Relaxed point defects in BiTaO4 (Pnna)

Each is one defect in a periodic cell, named by the atoms that it adds and removes. Nearby atoms may have rearranged, and its site needn't be the most stable one. Unless it was free, the lattice is the bulk crystal's, which may come from another functional.

V in place of one Bi atom (Bi15O64Ta16V, charge +1, atomic moments summing to 0.9 μB), loosely relaxed in r2SCAN:
96
Lattice="11.3192 0 0 5.6596 0 -9.9692 0 11.8009 0" pbc="T T T"
O 14.88 8.068 -9.962
O 12.089 8.197 -9.96
O 7.609 3.597 -9.945
O 13.272 3.58 -9.906
O 9.311 8.168 -9.914
O 6.54 8.268 -9.805
O 16.593 10.586 -9.672
O 8.703 1.069 -9.468
O 14.6 1.127 -9.483
O 10.787 10.64 -9.458
V 6.975 11.703 -9.249
Ta 16.133 8.83 -8.876
Bi 12.715 11.762 -8.808
Ta 9.176 2.881 -8.738
Ta 14.895 2.957 -8.725
Bi 7.107 5.941 -8.574
Bi 12.766 5.912 -8.608
Ta 10.616 8.825 -8.647
O 9.014 4.764 -8.022
O 14.671 4.8 -7.973
O 10.897 7.049 -7.855
O 5.292 7.223 -7.836
O 12.188 9.511 -7.554
O 6.768 11.378 -7.644
O 10.52 2.284 -7.548
O 13.355 2.316 -7.486
O 15.111 9.553 -7.45
O 4.84 2.383 -7.434
O 7.714 2.478 -7.408
O 9.336 9.42 -7.313
O 11.829 4.723 -7.055
O 13.719 7.114 -7.105
O 6.145 4.823 -7.011
O 8.045 7.074 -7.018
Bi 9.962 5.732 -6.385
Bi 4.272 5.955 -6.381
Bi 4.371 0.018 -6.224
Ta 12.068 2.908 -6.24
Ta 6.388 2.993 -6.206
Ta 13.426 8.87 -6.215
Bi 9.791 11.74 -6.121
Ta 8.066 8.687 -5.915
O 11.731 1.117 -5.478
O 13.696 10.676 -5.515
O 6.086 1.232 -5.347
O 8.018 10.543 -5.293
O 10.414 3.559 -5.105
O 4.782 3.698 -5.015
O 3.622 8.212 -5.013
O 6.441 8.24 -5.037
O 12.143 8.257 -4.97
O 7.592 3.643 -4.855
O 13.246 3.565 -4.898
O 9.329 8.009 -4.786
O 8.875 1.14 -4.585
O 3.286 1.18 -4.649
O 5.164 10.645 -4.569
O 10.79 10.602 -4.543
Bi 12.783 0.048 -3.964
Bi 7.001 0.022 -3.838
Ta 3.598 2.907 -3.761
Ta 9.22 2.898 -3.752
Ta 4.907 8.835 -3.757
Bi 7.082 5.816 -3.619
Bi 12.773 5.84 -3.585
Ta 10.745 8.898 -3.551
O 5.17 7.035 -2.963
O 3.273 4.681 -2.874
O 8.971 4.714 -2.946
O 10.925 7.045 -2.861
O 6.487 9.493 -2.564
O 2.03 2.214 -2.5
O 4.882 2.233 -2.538
O 10.514 2.238 -2.534
O 7.694 2.259 -2.477
O 12.201 9.486 -2.453
O 9.354 9.444 -2.371
O 3.678 9.454 -2.41
O 6.134 4.696 -2.067
O 11.766 4.665 -2.116
O 2.335 6.993 -1.972
O 8.004 7.022 -2.049
Bi 4.288 5.809 -1.373
Bi 9.915 5.811 -1.397
Ta 0.756 2.897 -1.257
Ta 7.685 8.813 -1.289
Ta 6.392 2.894 -1.225
Ta 2.201 8.771 -1.158
Bi 9.838 0.027 -1.112
Bi 4.174 11.798 -1.027
O 0.405 1.13 -0.395
O 6.091 1.113 -0.404
O 2.345 10.59 -0.368
O 8.017 10.57 -0.375
O 4.733 3.508 -0.144
O 10.437 3.546 -0.115

Cr in place of one Bi atom (Bi15CrO64Ta16, charge +3), loosely relaxed in r2SCAN:
96
Lattice="11.3192 0 0 5.6596 0 -9.9692 0 11.8009 0" pbc="T T T"
O 10.634 3.773 -9.951
O 16.206 3.571 -9.905
O 6.502 8.273 -9.946
O 12.179 8.26 -9.916
O 7.634 3.56 -9.821
O 8.916 1.264 -9.588
O 14.697 1.152 -9.481
O 16.709 10.754 -9.516
O 10.862 10.722 -9.439
Cr 6.859 11.696 -9.433
Ta 9.386 3.001 -8.868
Bi 12.764 0.039 -8.768
Ta 4.943 8.784 -8.698
Ta 10.561 8.884 -8.721
Ta 14.865 2.963 -8.635
Bi 12.693 5.899 -8.6
Bi 7.072 5.814 -8.536
O 5.093 7.009 -7.976
O 10.789 7.023 -7.987
O 7.165 0.249 -7.933
O 14.58 4.746 -7.87
O 8.855 4.605 -7.817
O 13.29 2.288 -7.56
O 14.937 9.522 -7.554
O 12.106 9.496 -7.47
O 10.381 2.29 -7.415
O 6.404 9.354 -7.424
O 9.304 9.418 -7.414
O 4.833 2.383 -7.318
O 11.761 4.707 -7.083
O 6.102 4.734 -6.987
O 7.997 6.993 -6.989
O 13.627 7.063 -7.026
Bi 9.888 5.891 -6.374
Bi 4.142 6.009 -6.335
Ta 12.058 2.944 -6.206
Ta 7.74 8.835 -6.222
Ta 13.398 8.895 -6.232
Bi 9.864 11.797 -6.168
Bi 4.329 0.044 -6.125
Ta 6.109 3.108 -5.905
O 11.808 1.129 -5.502
O 13.742 10.675 -5.461
O 6.194 1.214 -5.408
O 8.052 10.611 -5.406
O 3.721 8.222 -5.098
O 7.743 3.528 -5.039
O 10.575 3.597 -4.962
O 13.361 3.556 -4.969
O 9.339 8.155 -4.977
O 6.543 8.184 -4.855
O 12.214 8.243 -4.876
O 4.858 3.751 -4.743
O 10.885 10.633 -4.627
O 5.25 10.661 -4.589
O 9.03 1.144 -4.526
O 3.389 1.2 -4.532
Bi 7.133 11.781 -3.887
Bi 12.725 11.751 -3.931
Ta 4.907 8.912 -3.753
Ta 9.263 2.971 -3.746
Bi 7.058 6.016 -3.668
Ta 10.552 8.904 -3.75
Bi 12.683 5.968 -3.644
Ta 3.408 2.89 -3.54
O 8.965 4.77 -2.965
O 5.175 7.088 -2.953
O 3.221 4.761 -2.878
O 10.878 7.126 -2.872
O 7.682 2.282 -2.547
O 3.602 9.56 -2.516
O 6.445 9.553 -2.493
O 9.294 9.645 -2.498
O 12.136 9.633 -2.479
O 1.95 2.295 -2.441
O 10.479 2.322 -2.364
O 4.792 2.339 -2.326
O 6.147 4.786 -2.073
O 2.329 7.099 -2.106
O 8.018 7.135 -2.11
O 11.813 4.813 -2.009
Bi 4.266 5.938 -1.416
Bi 9.818 6.015 -1.393
Ta 6.502 3.019 -1.289
Ta 2.089 8.823 -1.312
Bi 9.791 0.009 -1.163
Ta 11.969 3.116 -1.19
Ta 7.725 8.905 -1.246
Bi 4.361 0.142 -1.043
O 0.603 1.137 -0.398
O 8.024 10.726 -0.447
O 6.153 1.255 -0.348
O 2.294 10.7 -0.26
O 3.673 8.327 -0.105
O 9.376 8.278 -0.134
O 7.762 3.618 -0.012

Cr in place of one Bi atom (Bi15CrO64Ta16, charge -1, atomic moments summing to 3.4 μB), loosely relaxed in r2SCAN:
96
Lattice="11.3192 0 0 5.6596 0 -9.9692 0 11.8009 0" pbc="T T T"
O 7.639 3.641 -9.938
O 13.293 3.602 -9.918
O 6.511 8.167 -9.935
O 12.179 8.205 -9.91
O 8.795 1.104 -9.544
O 14.598 1.171 -9.507
O 10.871 10.632 -9.501
O 16.675 10.699 -9.537
Cr 7.077 0 -9.407
Bi 12.738 11.799 -8.825
Ta 9.183 2.892 -8.735
Ta 14.902 2.975 -8.72
Ta 10.567 8.823 -8.726
Ta 4.968 8.905 -8.741
Bi 7.077 5.898 -8.604
Bi 12.735 5.901 -8.588
O 8.979 4.734 -7.956
O 5.173 7.068 -7.952
O 14.603 4.757 -7.894
O 10.868 7.046 -7.886
O 10.488 2.263 -7.497
O 13.316 2.311 -7.514
O 7.678 2.375 -7.452
O 12.148 9.496 -7.503
O 14.982 9.532 -7.493
O 4.813 2.353 -7.417
O 6.467 9.425 -7.443
O 9.337 9.442 -7.415
O 11.785 4.73 -7.053
O 13.683 7.068 -7.051
O 6.128 4.768 -7.034
O 8.017 7.026 -7.027
Bi 4.258 5.939 -6.375
Bi 9.887 5.861 -6.373
Ta 12.055 2.937 -6.24
Ta 6.397 2.964 -6.219
Ta 7.755 8.835 -6.223
Ta 13.417 8.865 -6.245
Bi 4.299 0.009 -6.13
Bi 9.852 11.791 -6.132
O 11.767 1.135 -5.454
O 6.124 1.176 -5.386
O 8.033 10.62 -5.381
O 13.708 10.66 -5.446
O 10.451 3.577 -5.058
O 3.705 8.213 -5.06
O 4.809 3.631 -5.001
O 9.348 8.157 -5.004
O 7.625 3.637 -4.908
O 13.285 3.567 -4.939
O 6.536 8.169 -4.896
O 12.193 8.234 -4.932
O 3.298 1.157 -4.585
O 8.938 1.161 -4.567
O 5.214 10.638 -4.566
O 10.851 10.641 -4.587
Bi 7.075 11.797 -3.851
Bi 12.734 11.799 -3.909
Ta 3.578 2.932 -3.735
Ta 9.215 2.955 -3.739
Ta 4.936 8.838 -3.745
Ta 10.575 8.864 -3.742
Bi 7.076 5.899 -3.595
Bi 12.736 5.903 -3.61
O 3.274 4.72 -2.919
O 8.973 4.758 -2.922
O 5.18 7.043 -2.917
O 10.879 7.08 -2.914
O 2 2.276 -2.5
O 4.847 2.27 -2.486
O 7.663 2.293 -2.506
O 10.489 2.321 -2.488
O 3.662 9.468 -2.487
O 6.482 9.516 -2.498
O 9.302 9.515 -2.487
O 12.146 9.532 -2.497
O 11.769 4.762 -2.073
O 2.376 7.035 -2.068
O 6.126 4.731 -2.048
O 8.015 7.063 -2.039
Bi 4.226 5.878 -1.372
Bi 9.919 5.918 -1.37
Ta 2.096 8.842 -1.25
Ta 6.392 2.939 -1.23
Ta 0.734 2.962 -1.243
Ta 7.759 8.861 -1.235
Bi 9.923 0.037 -1.062
Bi 4.229 11.763 -1.063
O 6.112 1.141 -0.406
O 8.042 10.657 -0.406
O 0.334 1.303 -0.347
O 2.498 10.498 -0.35
O 4.78 3.529 -0.073
O 9.365 8.267 -0.067
O 10.446 3.684 -0.045
O 3.701 8.114 -0.041

Cr in place of one Bi atom (Bi15CrO64Ta16, atomic moments summing to 2.7 μB), loosely relaxed in r2SCAN:
96
Lattice="11.3192 0 0 5.6596 0 -9.9692 0 11.8009 0" pbc="T T T"
O 7.644 3.605 -9.939
O 13.304 3.595 -9.909
O 6.512 8.196 -9.931
O 12.17 8.209 -9.903
O 8.778 1.059 -9.475
O 14.623 1.152 -9.502
O 10.848 10.648 -9.499
O 16.692 10.74 -9.474
Cr 7.076 11.8 -9.389
Bi 12.735 11.799 -8.801
Ta 9.179 2.898 -8.704
Ta 14.904 2.954 -8.699
Ta 10.569 8.842 -8.702
Ta 4.975 8.899 -8.709
Bi 7.078 5.904 -8.585
Bi 12.738 5.903 -8.575
O 8.961 4.718 -7.926
O 14.628 4.759 -7.909
O 10.851 7.046 -7.898
O 5.198 7.085 -7.917
O 7.651 2.332 -7.461
O 10.483 2.273 -7.473
O 13.316 2.302 -7.507
O 6.502 9.476 -7.456
O 12.158 9.509 -7.503
O 14.994 9.521 -7.465
O 4.812 2.329 -7.394
O 9.347 9.465 -7.386
O 11.783 4.732 -7.045
O 6.129 4.761 -7.029
O 8.021 7.038 -7.023
O 13.685 7.066 -7.037
Bi 4.259 5.922 -6.364
Bi 9.891 5.873 -6.365
Ta 12.062 2.942 -6.226
Ta 6.402 2.959 -6.201
Ta 7.753 8.845 -6.206
Ta 13.413 8.863 -6.23
Bi 4.293 0.004 -6.113
Bi 9.861 11.798 -6.114
O 11.773 1.142 -5.439
O 6.126 1.175 -5.366
O 8.03 10.626 -5.362
O 13.702 10.66 -5.436
O 4.823 3.64 -4.995
O 10.474 3.577 -5.021
O 3.677 8.22 -5.013
O 9.327 8.156 -4.987
O 7.646 3.627 -4.908
O 13.305 3.591 -4.946
O 6.509 8.184 -4.902
O 12.169 8.223 -4.939
O 3.299 1.165 -4.58
O 10.849 10.641 -4.571
O 8.944 1.16 -4.541
O 5.205 10.646 -4.533
Bi 12.736 0.003 -3.898
Bi 7.077 0.001 -3.828
Ta 3.587 2.935 -3.735
Ta 9.226 2.951 -3.719
Ta 4.93 8.847 -3.724
Ta 10.566 8.865 -3.74
Bi 7.079 5.899 -3.58
Bi 12.74 5.901 -3.63
O 3.285 4.735 -2.921
O 8.971 4.753 -2.899
O 5.188 7.051 -2.894
O 10.874 7.069 -2.916
O 2.002 2.296 -2.524
O 4.844 2.271 -2.474
O 7.657 2.3 -2.497
O 6.495 9.51 -2.487
O 9.313 9.52 -2.463
O 12.147 9.512 -2.512
O 10.484 2.288 -2.448
O 3.672 9.5 -2.438
O 11.791 4.75 -2.08
O 2.361 7.047 -2.072
O 6.119 4.738 -2.026
O 8.031 7.057 -2.018
Bi 4.236 5.86 -1.368
Bi 9.916 5.941 -1.367
Ta 0.746 2.981 -1.267
Ta 2.089 8.822 -1.272
Ta 6.399 2.94 -1.213
Ta 7.755 8.86 -1.217
Bi 4.24 0.002 -1.065
Bi 9.913 11.796 -1.066
O 6.113 1.144 -0.393
O 0.491 1.163 -0.442
O 2.349 10.63 -0.429
O 8.045 10.65 -0.384
O 4.768 3.517 -0.06
O 9.382 8.274 -0.05
O 10.492 3.574 -0.03
O 3.658 8.216 -0.019

Cr in place of one Bi atom (Bi15CrO64Ta16, charge +2, atomic moments summing to 0.9 μB), loosely relaxed in r2SCAN:
96
Lattice="11.3192 0 0 5.6596 0 -9.9692 0 11.8009 0" pbc="T T T"
O 13.376 3.609 -9.959
O 10.569 3.729 -9.961
O 16.164 3.609 -9.92
O 6.542 8.214 -9.946
O 12.195 8.241 -9.902
O 7.604 3.526 -9.808
O 8.799 1.182 -9.592
O 14.683 1.164 -9.462
O 5.478 10.745 -9.527
O 10.859 10.692 -9.471
Cr 7.079 0.038 -9.362
Ta 9.324 2.978 -8.856
Bi 12.753 0.037 -8.793
Ta 4.976 8.903 -8.742
Ta 10.572 8.854 -8.725
Ta 14.85 2.979 -8.638
Bi 7.045 5.867 -8.566
Bi 12.702 5.895 -8.609
O 5.131 7.049 -8.015
O 10.796 7.011 -7.971
O 14.578 4.765 -7.87
O 7.167 0.259 -7.798
O 8.852 4.576 -7.828
O 14.956 9.536 -7.562
O 13.283 2.299 -7.548
O 12.111 9.513 -7.481
O 10.359 2.25 -7.445
O 6.425 9.335 -7.408
O 9.313 9.414 -7.424
O 4.822 2.402 -7.316
O 11.752 4.696 -7.096
O 13.638 7.089 -7.06
O 6.102 4.748 -7.001
O 8 6.984 -7.004
Bi 9.875 5.864 -6.377
Bi 4.172 6.073 -6.378
Ta 12.044 2.943 -6.207
Ta 7.76 8.825 -6.214
Ta 13.402 8.902 -6.246
Bi 9.851 11.778 -6.178
Bi 4.346 0.058 -6.136
Ta 6.082 3.133 -5.904
O 11.789 1.125 -5.499
O 13.743 10.69 -5.474
O 6.172 1.251 -5.364
O 8.066 10.592 -5.372
O 3.733 8.248 -5.105
O 7.713 3.559 -5.026
O 10.535 3.588 -4.996
O 13.327 3.551 -4.961
O 9.364 8.113 -5.007
O 12.223 8.245 -4.901
O 4.823 3.787 -4.763
O 6.56 8.178 -4.845
O 9.005 1.157 -4.554
O 10.879 10.63 -4.626
O 5.264 10.67 -4.592
O 3.373 1.206 -4.543
Bi 7.142 11.788 -3.865
Bi 12.718 11.752 -3.935
Ta 4.927 8.915 -3.754
Ta 10.553 8.887 -3.757
Ta 9.242 2.972 -3.745
Bi 7.063 6.001 -3.628
Bi 12.702 5.959 -3.612
Ta 3.403 2.9 -3.541
O 8.975 4.77 -2.956
O 3.219 4.758 -2.86
O 5.174 7.094 -2.947
O 10.881 7.116 -2.877
O 7.658 2.301 -2.555
O 3.63 9.575 -2.518
O 6.452 9.555 -2.477
O 9.278 9.575 -2.527
O 12.129 9.596 -2.498
O 1.943 2.299 -2.448
O 4.786 2.346 -2.354
O 10.466 2.329 -2.385
O 6.134 4.78 -2.054
O 2.369 7.125 -2.121
O 8.011 7.112 -2.067
O 11.819 4.805 -1.993
Bi 4.245 5.974 -1.402
Bi 9.842 6.008 -1.372
Ta 6.466 2.999 -1.283
Ta 2.081 8.866 -1.286
Ta 11.948 3.069 -1.174
Ta 7.747 8.914 -1.232
Bi 4.31 0.029 -1.077
Bi 9.914 0.016 -1.071
O 0.512 1.172 -0.382
O 6.108 1.245 -0.351
O 2.368 10.689 -0.358
O 8.054 10.701 -0.41
O 3.7 8.285 -0.111
O 9.412 8.293 -0.142

Cr in place of one Bi atom (Bi31CrO128Ta32, charge +1, atomic moments summing to 1.8 μB), relaxed in r2SCAN:
192
Lattice="11.3192 0 9.9692 -11.3192 0 9.9692 0 -11.8009 9.9692" pbc="T T T"
Bi 4.219 -0.022 3.853
O -3.292 -1.139 4.533
O 2.374 -1.169 4.601
O -2.002 -3.586 4.936
O 0.82 -3.6 5.007
O -0.463 -1.146 5.42
Bi 1.416 0 6.129
Ta -0.758 -2.927 6.219
Bi 1.44 -5.84 6.317
O -0.466 -4.739 7.021
O 0.821 -2.303 7.447
O -4.846 -2.294 7.45
O -2.016 -2.302 7.503
O 3.656 -2.289 7.522
O 0.496 -7.028 7.873
O -3.3 -4.742 7.902
O 2.364 -4.735 7.9
Bi -1.443 -5.843 8.567
Ta 0.753 -8.758 8.657
Ta -3.595 -2.933 8.724
Ta 2.073 -2.943 8.729
Bi 9.863 -0.058 8.873
Bi 4.244 -0.008 8.861
O -3.3 -1.158 9.548
O 2.359 -1.155 9.545
O -9.066 -1.121 9.517
O 8.033 -1.142 9.556
O -0.784 -8.293 9.939
O -2.005 -3.615 9.925
O 3.66 -3.605 9.931
O -7.703 -3.512 9.942
O 1.995 -8.214 9.985
O -4.848 -3.593 9.995
O 0.822 -3.608 9.999
O 6.508 -3.598 10.017
O -0.47 -1.157 10.409
O 5.196 -1.16 10.404
O -6.142 -1.137 10.425
Cr -9.91 -0.008 10.506
Bi -4.23 -0.004 11.111
Bi 1.416 0 11.095
Ta -2.078 -8.864 11.225
Ta 3.516 -8.909 11.237
Ta -0.757 -2.953 11.215
Ta 4.906 -2.959 11.217
Ta -6.408 -2.939 11.223
Bi -4.243 -5.901 11.335
Bi 7.077 -5.9 11.346
Bi 1.4 -5.905 11.356
O -2.347 -7.05 11.999
O 3.279 -7.12 12.042
O -6.137 -4.751 11.999
O 5.186 -4.757 12.024
O -0.47 -4.75 12.028
O 1.952 -9.559 12.433
O -3.66 -9.5 12.421
O -4.825 -2.3 12.42
O 0.826 -2.314 12.423
O 6.486 -2.291 12.422
O -10.432 -2.224 12.422
O -0.867 -9.483 12.55
O 4.814 -9.544 12.472
O -2.008 -2.312 12.494
O 3.656 -2.312 12.492
O 9.34 -2.258 12.476
O -7.617 -2.318 12.551
O -5.181 -7.052 12.89
O 0.463 -7.062 12.906
O 6.125 -7.075 12.88
O 2.365 -4.761 12.894
O -8.95 -4.736 12.901
O -3.307 -4.749 12.891
O 8.028 -4.726 12.881
Bi -7.065 -5.888 13.568
Bi -1.423 -5.913 13.57
Bi 4.244 -5.934 13.566
Ta 0.743 -8.866 13.715
Ta 6.411 -8.87 13.701
Ta -4.898 -8.842 13.713
Ta -3.59 -2.959 13.712
Ta 2.077 -2.959 13.705
Ta -9.232 -2.931 13.709
Ta 7.741 -2.93 13.702
Bi -1.387 -11.78 13.824
Bi 4.251 -0.003 13.837
O 6.124 -10.663 14.5
O -5.187 -10.641 14.512
O -3.3 -1.161 14.514
O 2.362 -1.158 14.505
O 0.458 -10.631 14.572
O -6.472 -8.198 14.926
O 4.832 -8.217 14.902
O -2.016 -3.604 14.929
O 3.65 -3.6 14.93
O -3.645 -8.192 14.99
O -0.813 -8.175 14.96
O 2.008 -8.197 14.986
O 7.662 -8.226 14.982
O -7.678 -3.625 14.959
O -4.844 -3.609 14.989
O 0.821 -3.6 14.983
O 6.488 -3.575 14.982
O 3.294 -10.654 15.387
O -2.359 -10.632 15.383
O -6.131 -1.169 15.383
O -0.465 -1.162 15.37
O 5.185 -1.153 15.392
Bi -4.234 -11.79 16.055
Bi -4.256 -0.01 16.054
Bi 1.416 0.001 16.052
Ta -7.732 -8.851 16.191
Ta -2.072 -8.851 16.216
Ta 3.591 -8.875 16.189
Ta 9.25 -8.856 16.199
Ta -6.418 -2.952 16.213
Ta -0.755 -2.952 16.19
Ta 4.901 -2.946 16.2
Bi 1.395 -5.965 16.285
Bi 7.076 -5.9 16.314
Bi -4.244 -5.9 16.361
O -8.024 -7.056 17.002
O -2.368 -7.06 17.049
O 3.301 -7.064 16.992
O 8.957 -7.054 17.005
O -6.121 -4.742 17.048
O -0.463 -4.746 17.001
O 5.196 -4.748 17.006
O -9.314 -9.518 17.411
O -3.664 -9.504 17.429
O 2.013 -9.501 17.417
O 7.679 -9.507 17.42
O -4.824 -2.297 17.428
O 0.827 -2.285 17.413
O -6.484 -9.535 17.467
O -0.823 -9.514 17.49
O 4.85 -9.501 17.471
O 10.509 -9.517 17.488
O -2.001 -2.267 17.47
O 3.642 -2.288 17.491
O 2.336 -4.777 17.845
O -5.207 -7.061 17.904
O 0.468 -7.07 17.866
O 6.134 -7.061 17.87
O -3.28 -4.741 17.905
Bi 4.277 -5.959 18.538
Bi -7.103 -5.908 18.566
Bi -1.383 -5.895 18.565
Ta 2.078 -3.047 18.625
Ta 0.76 -8.859 18.698
Ta 6.428 -8.868 18.694
Ta -4.917 -8.844 18.702
Ta -3.572 -2.956 18.7
Bi -1.411 -11.794 18.83
Bi -7.037 -11.741 18.85
O -10.739 -10.689 19.481
O -5.203 -10.659 19.526
O 0.472 -10.647 19.514
O 6.132 -10.644 19.517
O -6.551 -8.317 19.892
O -0.828 -8.197 19.898
O 4.837 -8.188 19.893
O -1.94 -3.487 19.896
O -3.677 -8.203 19.986
O 2.01 -8.192 19.967
O 7.68 -8.208 19.964
O 0.835 -3.59 19.955
O -8.207 -10.781 20.435
O 8.974 -10.665 20.393
O -2.365 -10.641 20.371
O 3.302 -10.644 20.377
O -0.289 -1.025 20.424
Bi 7.062 -11.797 21.081
Ta -2.073 -8.843 21.186
Ta 3.589 -8.849 21.184
Ta -0.686 -2.894 21.205
Bi 1.432 -5.896 21.324
O 3.302 -7.05 21.995
O -2.351 -7.042 21.991
O -0.442 -4.676 22.018
O -3.652 -9.509 22.392
O 2.007 -9.486 22.392
O -0.823 -9.49 22.46
O 4.841 -9.49 22.461
O 0.467 -7.039 22.864
Bi -1.411 -5.868 23.537
Ta 0.755 -8.842 23.674
Bi -1.418 -11.8 23.807
O 0.47 -10.643 24.473
O -0.819 -8.202 24.897
O 2.01 -8.2 24.952
O 3.296 -10.639 25.336
O -2.354 -10.648 25.36

Mn in place of one Bi atom (Bi15MnO64Ta16, charge +4), loosely relaxed in r2SCAN:
96
Lattice="11.3192 0 0 5.6596 0 -9.9692 0 11.8009 0" pbc="T T T"
O 10.593 3.673 -9.968
O 12.059 8.156 -9.966
O 9.271 8.26 -9.916
O 6.529 8.368 -9.681
O 9.076 1.104 -9.631
O 14.612 1.092 -9.494
O 16.299 10.498 -9.536
O 10.826 10.605 -9.474
Mn 7.476 0.577 -9.083
Bi 12.7 0.032 -8.81
Ta 9.336 3.023 -8.78
Ta 16.026 8.765 -8.838
Ta 14.846 2.906 -8.716
Bi 12.73 5.873 -8.631
Ta 10.595 8.804 -8.627
Bi 7.07 5.969 -8.528
O 6.983 11.193 -8.169
O 7.59 1.857 -7.956
O 14.639 4.748 -7.978
O 10.825 6.973 -7.921
O 8.91 4.628 -7.818
O 5.257 7.118 -7.824
O 13.29 2.27 -7.565
O 10.431 2.197 -7.476
O 12.122 9.446 -7.466
O 4.769 2.315 -7.385
O 9.295 9.353 -7.323
O 15.036 9.408 -7.341
O 6.113 4.684 -7.096
O 11.785 4.661 -7.108
O 13.64 7.029 -7.028
O 8.012 6.993 -6.916
Bi 4.176 5.926 -6.39
Bi 9.994 5.729 -6.318
Bi 4.228 0.007 -6.171
Ta 12.089 2.911 -6.209
Ta 13.389 8.837 -6.179
Ta 6.169 3.011 -6.084
Bi 9.904 11.756 -6.131
Ta 8.052 8.667 -5.901
O 6.17 1.108 -5.544
O 11.79 1.108 -5.456
O 7.972 10.57 -5.446
O 13.672 10.628 -5.43
O 7.724 3.456 -5.11
O 10.502 3.565 -5.093
O 13.359 3.542 -4.978
O 6.425 8.264 -4.986
O 4.883 3.623 -4.891
O 3.561 8.112 -4.929
O 12.142 8.219 -4.841
O 9.319 8.054 -4.745
O 8.984 1.089 -4.561
O 5.137 10.637 -4.588
O 3.333 1.16 -4.545
O 10.812 10.608 -4.519
Bi 12.763 0.022 -3.882
Bi 7.044 11.786 -3.941
Ta 9.26 2.883 -3.782
Ta 4.853 8.862 -3.767
Bi 7.003 5.852 -3.654
Ta 3.474 2.912 -3.595
Bi 12.774 6.101 -3.549
Ta 10.707 8.943 -3.513
O 8.953 4.74 -3.087
O 3.275 4.752 -2.878
O 5.19 7.089 -2.929
O 10.888 7.101 -2.773
O 7.693 2.313 -2.585
O 1.988 2.224 -2.485
O 10.568 2.312 -2.497
O 6.398 9.562 -2.519
O 4.83 2.312 -2.422
O 3.639 9.544 -2.394
O 9.294 9.514 -2.352
O 12.113 9.577 -2.355
O 7.976 7.07 -2.156
O 6.131 4.743 -2.057
O 11.822 4.803 -2.029
O 2.332 7.169 -1.939
Bi 4.267 5.938 -1.371
Bi 9.756 5.861 -1.443
Ta 6.456 2.923 -1.288
Ta 12.02 3.105 -1.282
Ta 7.606 8.822 -1.292
Bi 4.373 11.599 -1.221
Bi 9.781 11.634 -1.07
Ta 2.13 8.962 -1.032
O 6.16 1.161 -0.434
O 7.948 10.587 -0.413
O 2.39 10.856 -0.427
O 0.653 1.082 -0.158
O 10.556 3.426 -0.029
O 2.079 3.53 -0.012
O 7.727 3.59 -0.029
O 9.15 7.995 -0.011

Mn in place of one Bi atom (Bi15MnO64Ta16, charge +2), loosely relaxed in r2SCAN:
96
Lattice="11.3192 0 0 5.6596 0 -9.9692 0 11.8009 0" pbc="T T T"
O 13.37 3.613 -9.953
O 16.158 3.592 -9.924
O 6.558 8.211 -9.936
O 12.198 8.238 -9.894
O 7.591 3.511 -9.794
O 8.789 1.172 -9.598
O 14.678 1.163 -9.456
O 5.492 10.738 -9.535
O 10.859 10.689 -9.472
Mn 7.111 0.045 -9.374
Ta 9.318 2.97 -8.862
Bi 12.751 0.043 -8.794
Ta 4.982 8.922 -8.749
Ta 10.572 8.855 -8.724
Ta 14.845 2.977 -8.634
Bi 7.042 5.88 -8.568
Bi 12.701 5.9 -8.614
O 10.79 7.007 -7.979
O 5.134 7.052 -8.025
O 14.581 4.767 -7.869
O 7.194 0.158 -7.821
O 8.851 4.569 -7.831
O 14.951 9.536 -7.567
O 13.279 2.298 -7.543
O 12.104 9.514 -7.474
O 10.349 2.24 -7.446
O 6.412 9.334 -7.39
O 9.309 9.413 -7.422
O 4.822 2.4 -7.317
O 11.749 4.694 -7.102
O 13.636 7.092 -7.059
O 6.104 4.748 -7.005
O 7.994 6.985 -7.002
Bi 9.872 5.857 -6.383
Bi 4.179 6.081 -6.385
Ta 12.04 2.945 -6.204
Ta 7.763 8.826 -6.21
Ta 13.401 8.904 -6.244
Bi 9.861 11.783 -6.169
Bi 4.342 0.057 -6.134
Ta 6.081 3.14 -5.907
O 11.785 1.128 -5.492
O 13.74 10.695 -5.477
O 6.188 1.248 -5.39
O 8.066 10.596 -5.374
O 3.735 8.259 -5.102
O 7.702 3.569 -5.01
O 10.524 3.595 -5.004
O 13.317 3.553 -4.957
O 9.363 8.116 -5.006
O 12.226 8.243 -4.897
O 4.812 3.788 -4.774
O 6.565 8.188 -4.832
O 9.003 1.165 -4.56
O 10.88 10.63 -4.621
O 5.262 10.68 -4.585
O 3.372 1.208 -4.547
Bi 7.147 11.799 -3.869
Bi 12.716 11.752 -3.932
Ta 4.932 8.919 -3.753
Ta 10.551 8.889 -3.753
Ta 9.243 2.974 -3.741
Bi 7.069 6.002 -3.621
Bi 12.697 5.953 -3.611
Ta 3.402 2.9 -3.539
O 3.221 4.758 -2.858
O 8.981 4.772 -2.95
O 5.176 7.099 -2.944
O 10.88 7.116 -2.874
O 7.663 2.306 -2.549
O 3.633 9.582 -2.513
O 6.449 9.565 -2.462
O 9.271 9.569 -2.529
O 12.123 9.593 -2.496
O 1.946 2.295 -2.447
O 4.793 2.347 -2.365
O 10.471 2.327 -2.39
O 6.132 4.782 -2.051
O 2.369 7.13 -2.128
O 8.011 7.11 -2.055
O 11.828 4.802 -1.982
Bi 4.251 5.97 -1.402
Bi 9.843 6.018 -1.362
Ta 6.465 2.996 -1.278
Ta 2.079 8.866 -1.291
Ta 11.948 3.059 -1.172
Ta 7.748 8.92 -1.226
Bi 4.31 0.012 -1.086
Bi 9.929 0.017 -1.06
O 0.515 1.15 -0.391
O 6.109 1.248 -0.35
O 2.358 10.729 -0.411
O 8.062 10.691 -0.39
O 3.694 8.307 -0.111
O 9.423 8.292 -0.148
O 4.897 3.724 -0.002
